Relaxed surfaces of RbY18Au38 (P4/mmm)

Miller indices refer to the conventional cell with roughly a = 5.2 Å, c = 44.6 Å. A slab's termination, or an adsorbate's site, needn't be the most stable one. Unless it was free, the lattice is the bulk crystal's, which may come from another functional.

A (001) slab with Rb beyond the crystal's formula (Au38Rb2Y18), relaxed in r2SCAN:
58
Lattice="5.2494 0 0 0 5.2494 0 0 0 60.5475" pbc="T T F"
Rb 0 0 8.151
Au 2.625 2.625 9.332
Au 2.625 0 10.633
Au 0 2.625 10.633
Y 0 0 12.211
Y 2.625 2.625 12.161
Au 2.625 0 13.683
Au 0 2.625 13.683
Au 0 0 15.213
Au 2.625 2.625 15.215
Y 2.625 0 16.704
Y 0 2.625 16.704
Au 0 0 18.202
Au 2.625 2.625 18.21
Au 2.625 0 19.726
Au 0 2.625 19.726
Y 0 0 21.228
Y 2.625 2.625 21.229
Au 2.625 0 22.724
Au 0 2.625 22.724
Au 0 0 24.252
Au 2.625 2.625 24.254
Y 2.625 0 25.75
Y 0 2.625 25.75
Au 0 0 27.248
Au 2.625 2.625 27.248
Au 2.625 0 28.775
Au 0 2.625 28.775
Y 0 0 30.274
Y 2.625 2.625 30.274
Au 2.625 0 31.772
Au 0 2.625 31.772
Au 0 0 33.3
Au 2.625 2.625 33.299
Y 2.625 0 34.798
Y 0 2.625 34.798
Au 0 0 36.295
Au 2.625 2.625 36.294
Au 2.625 0 37.823
Au 0 2.625 37.823
Y 0 0 39.319
Y 2.625 2.625 39.318
Au 2.625 0 40.822
Au 0 2.625 40.822
Au 0 0 42.345
Au 2.625 2.625 42.338
Y 2.625 0 43.843
Y 0 2.625 43.843
Au 0 0 45.335
Au 2.625 2.625 45.333
Au 2.625 0 46.864
Au 0 2.625 46.864
Y 0 0 48.337
Y 2.625 2.625 48.386
Au 2.625 0 49.914
Au 0 2.625 49.914
Au 2.625 2.625 51.215
Rb 0 0 52.397

A (001) slab with Au30Rb2Y14 beyond the crystal's formula (Au68Rb3Y32), relaxed in r2SCAN:
103
Lattice="5.2494 0 0 0 5.2494 0 0 0 93.7293" pbc="T T F"
Rb 0 2.625 6.949
Au 2.625 0 8.113
Au 0 0 9.416
Au 2.625 2.625 9.416
Y 2.625 0 10.945
Y 0 2.625 10.996
Au 0 0 12.468
Au 2.625 2.625 12.467
Au 2.625 0 13.998
Au 0 2.625 13.997
Y 0 0 15.488
Y 2.625 2.625 15.489
Au 2.625 0 16.994
Au 0 2.625 16.986
Au 0 0 18.509
Au 2.625 2.625 18.51
Y 2.625 0 20.014
Y 0 2.625 20.013
Au 0 0 21.508
Au 2.625 2.625 21.508
Au 2.625 0 23.038
Au 0 2.625 23.036
Y 0 0 24.533
Y 2.625 2.625 24.534
Au 2.625 0 26.033
Au 0 2.625 26.033
Au 0 0 27.56
Au 2.625 2.625 27.559
Y 2.625 0 29.058
Y 0 2.625 29.059
Au 0 0 30.556
Au 2.625 2.625 30.555
Au 2.625 0 32.085
Au 0 2.625 32.085
Y 0 0 33.58
Y 2.625 2.625 33.579
Au 2.625 0 35.083
Au 0 2.625 35.083
Au 0 0 36.612
Au 2.625 2.625 36.597
Y 2.625 0 38.099
Y 0 2.625 38.1
Au 0 0 39.61
Au 2.625 2.625 39.591
Au 2.625 0 41.123
Au 0 2.625 41.123
Y 0 0 42.615
Y 2.625 2.625 42.633
Au 2.625 0 44.164
Au 0 2.625 44.163
Au 2.625 2.625 45.487
Rb 0 0 46.865
Au 2.625 2.625 48.242
Au 2.625 0 49.565
Au 0 2.625 49.566
Y 0 0 51.115
Y 2.625 2.625 51.096
Au 2.625 0 52.606
Au 0 2.625 52.606
Au 0 0 54.12
Au 2.625 2.625 54.138
Y 2.625 0 55.63
Y 0 2.625 55.63
Au 0 0 57.117
Au 2.625 2.625 57.132
Au 2.625 0 58.647
Au 0 2.625 58.647
Y 0 0 60.15
Y 2.625 2.625 60.15
Au 2.625 0 61.644
Au 0 2.625 61.644
Au 0 0 63.173
Au 2.625 2.625 63.175
Y 2.625 0 64.671
Y 0 2.625 64.67
Au 0 0 66.169
Au 2.625 2.625 66.17
Au 2.625 0 67.696
Au 0 2.625 67.696
Y 0 0 69.196
Y 2.625 2.625 69.195
Au 2.625 0 70.691
Au 0 2.625 70.693
Au 0 0 72.222
Au 2.625 2.625 72.222
Y 2.625 0 73.716
Y 0 2.625 73.716
Au 0 0 75.22
Au 2.625 2.625 75.22
Au 2.625 0 76.735
Au 0 2.625 76.743
Y 0 0 78.241
Y 2.625 2.625 78.24
Au 2.625 0 79.731
Au 0 2.625 79.733
Au 0 0 81.261
Au 2.625 2.625 81.262
Y 0 2.625 82.733
Y 2.625 0 82.784
Au 0 0 84.313
Au 2.625 2.625 84.314
Au 2.625 0 85.617
Rb 0 2.625 86.78

A (001) slab with Au4Rb3 beyond the crystal's formula (Au42Rb4Y18), relaxed in r2SCAN:
64
Lattice="5.2494 0 0 0 5.2494 0 0 0 65.9326" pbc="T T F"
Rb 0 2.625 7.268
Au 2.625 0 8.51
Au 2.625 2.625 9.212
Rb 0 0 10.705
Au 2.625 2.625 11.977
Au 2.625 0 13.324
Au 0 2.625 13.336
Y 0 0 14.889
Y 2.625 2.625 14.858
Au 2.625 0 16.372
Au 0 2.625 16.376
Au 0 0 17.892
Au 2.625 2.625 17.902
Y 2.625 0 19.4
Y 0 2.625 19.4
Au 0 0 20.887
Au 2.625 2.625 20.899
Au 2.625 0 22.417
Au 0 2.625 22.418
Y 0 0 23.92
Y 2.625 2.625 23.921
Au 2.625 0 25.415
Au 0 2.625 25.417
Au 0 0 26.944
Au 2.625 2.625 26.945
Y 2.625 0 28.443
Y 0 2.625 28.442
Au 0 0 29.94
Au 2.625 2.625 29.94
Au 2.625 0 31.468
Au 0 2.625 31.468
Y 0 0 32.966
Y 2.625 2.625 32.966
Au 2.625 0 34.465
Au 0 2.625 34.465
Au 0 0 35.993
Au 2.625 2.625 35.993
Y 2.625 0 37.49
Y 0 2.625 37.49
Au 0 0 38.989
Au 2.625 2.625 38.988
Au 2.625 0 40.517
Au 0 2.625 40.516
Y 0 0 42.013
Y 2.625 2.625 42.012
Au 2.625 0 43.516
Au 0 2.625 43.515
Au 0 0 45.045
Au 2.625 2.625 45.034
Y 2.625 0 46.533
Y 0 2.625 46.533
Au 0 0 48.04
Au 2.625 2.625 48.03
Au 2.625 0 49.561
Au 0 2.625 49.556
Y 0 0 51.044
Y 2.625 2.625 51.074
Au 2.625 0 52.609
Au 0 2.625 52.597
Au 2.625 2.625 53.956
Rb 0 0 55.227
Au 2.625 2.625 56.72
Au 2.625 0 57.423
Rb 0 2.625 58.665
